Relaxed structures: R-3m Ba3As2O8(01-12) on Fd-3m Ge(110)

1 cell of Ba3As2O8(01-12) on 2 of Ge(110), with [2-1-10] along [001]; the film is strained by +2.5% and −1.6% in the plane and −0.2% along its normal. The learned potential PET-MAD placed the film on the substrate, for up to three pairs of terminations. DFT then relaxed up to 6 Å on each side of the interface, with the rest of the substrate held and the rest of the film rigid, and the same atoms of each slab alone.

The interface (8 As, 12 Ba, 44 Ge, 4 H and 32 O atoms), relaxed in r2SCAN+rVV10:
100
Lattice="0 5.658 0 -8.0016 0 0 0 0 53.76" pbc="T T F"
H -7.991 1.942 6.558
H -3.99 1.942 6.558
H -6 5.136 6.554
H -1.999 5.136 6.554
Ge -7.998 2.852 7.8
Ge -3.997 2.852 7.8
Ge -5.997 4.229 7.799
Ge -1.997 4.229 7.799
Ge -5.998 0.001 9.771
Ge -1.997 0.001 9.771
Ge -7.998 1.418 9.771
Ge -3.997 1.418 9.771
Ge -8 2.829 11.773
Ge -3.999 2.829 11.773
Ge -5.999 4.246 11.773
Ge -1.998 4.246 11.773
Ge -6.001 0 13.774
Ge -2 0 13.774
Ge -4.001 1.415 13.774
Ge 0 1.415 13.774
Ge -4.001 2.829 15.774
Ge 0 2.829 15.774
Ge -6.001 4.244 15.774
Ge -2 4.244 15.774
Ge -6.001 0 17.775
Ge -2 0 17.775
Ge -4.001 1.415 17.775
Ge 0 1.415 17.775
Ge -4.001 2.829 19.775
Ge 0 2.829 19.775
Ge -6.001 4.244 19.775
Ge -2 4.244 19.775
Ge -6.001 0 21.776
Ge -2 0 21.776
Ge -4.001 1.415 21.776
Ge 0 1.415 21.776
Ge -5.989 4.2 23.735
Ge -3.967 2.811 23.798
Ge -0.032 2.845 23.791
Ge -2.011 4.278 23.791
Ge -6.016 0.028 25.64
Ge -3.989 1.387 25.828
Ge -0.012 1.371 25.771
Ge -1.982 5.572 25.879
Ge -4.118 3.151 27.57
Ge -7.866 2.925 27.673
Ge -6.141 4.604 27.772
Ge -1.854 4.295 28.014
O -4.583 2.416 29.426
O -7.456 2.268 29.594
Ba -3.994 5.535 29.919
As -5.977 2.555 30.43
O -5.919 3.977 31.34
Ba -0.185 5.509 31.344
O -5.844 1.286 31.548
O -2.468 1.26 31.502
O -2.514 4.124 31.539
As -2.297 2.683 32.38
O -0.752 2.693 33.064
Ba -4.063 5.505 33.429
O -3.534 2.663 33.557
O -6.998 5.469 33.906
Ba -6.391 2.658 34.07
O -1.725 5.524 34.516
As -0.162 5.493 35.148
O -4.645 1.19 35.807
O -4.698 4.113 35.832
Ba -2.321 2.658 35.978
O -7.941 1.208 36.131
O -0.001 4.131 36.153
As -4.483 5.487 36.813
O -2.958 5.546 37.544
Ba -6.262 2.66 37.837
O -5.685 5.457 38.018
O -1.133 2.694 38.442
Ba -0.555 5.491 38.626
O -3.862 2.618 38.927
As -2.332 2.664 39.649
O -6.869 1.284 40.332
O -6.816 4.019 40.308
Ba -4.491 5.487 40.478
O -2.11 4.037 40.631
O -2.171 1.302 40.653
As -6.654 2.659 41.314
O -5.122 2.642 42.012
Ba -0.452 5.495 42.387
O -7.852 2.676 42.523
O -3.324 5.481 42.978
Ba -2.756 2.662 43.066
O -6.053 5.484 43.433
As -4.534 5.488 44.188
O -1.11 1.234 44.896
Ba -6.677 2.658 44.925
O -1.095 4.095 44.907
O -4.338 1.27 45.063
O -4.341 4.053 45.074
As -0.844 5.498 45.886
O -7.242 5.514 46.345
Ba -2.704 2.668 46.598
O -2.024 5.494 47.096

The strained slab of R-3m Ba3As2O8(01-12) alone (8 As, 12 Ba and 32 O atoms), relaxed in r2SCAN+rVV10:
52
Lattice="0 5.658 0 -8.0016 0 0 0 0 32" pbc="T T F"
O -4.805 2.446 7.13
Ba -4.122 5.393 7.623
O -7.549 2.133 7.823
As -5.992 2.464 8.328
O -2.52 1.188 9.188
O -5.872 3.966 9.165
O -2.475 4.058 9.152
Ba -0.15 5.557 9.352
O -5.628 1.206 9.459
As -2.293 2.629 10.046
O -0.759 2.6 10.771
Ba -4.04 5.466 11.182
O -3.483 2.675 11.272
O -6.936 5.439 11.73
Ba -6.348 2.634 11.841
O -1.666 5.489 12.229
As -0.138 5.464 12.931
O -4.621 1.161 13.591
O -4.674 4.084 13.615
Ba -2.297 2.63 13.761
O -7.917 1.179 13.914
O -7.978 4.103 13.936
As -4.459 5.459 14.597
O -2.934 5.517 15.326
Ba -6.238 2.632 15.62
O -5.661 5.429 15.801
O -1.108 2.665 16.225
Ba -0.531 5.462 16.409
O -3.838 2.589 16.71
As -2.308 2.635 17.432
O -6.844 1.255 18.115
O -6.791 3.99 18.091
Ba -4.467 5.459 18.262
O -2.147 1.274 18.436
O -2.086 4.008 18.414
As -6.63 2.63 19.097
O -5.098 2.613 19.796
Ba -0.428 5.466 20.17
O -7.828 2.648 20.306
Ba -2.732 2.633 20.849
O -3.3 5.453 20.761
O -6.028 5.456 21.216
As -4.509 5.459 21.971
O -1.086 1.206 22.679
Ba -6.653 2.63 22.708
O -1.071 4.066 22.69
O -4.314 1.241 22.846
O -4.317 4.024 22.857
As -0.82 5.469 23.669
O -7.217 5.485 24.128
Ba -2.68 2.64 24.381
O -2 5.466 24.879
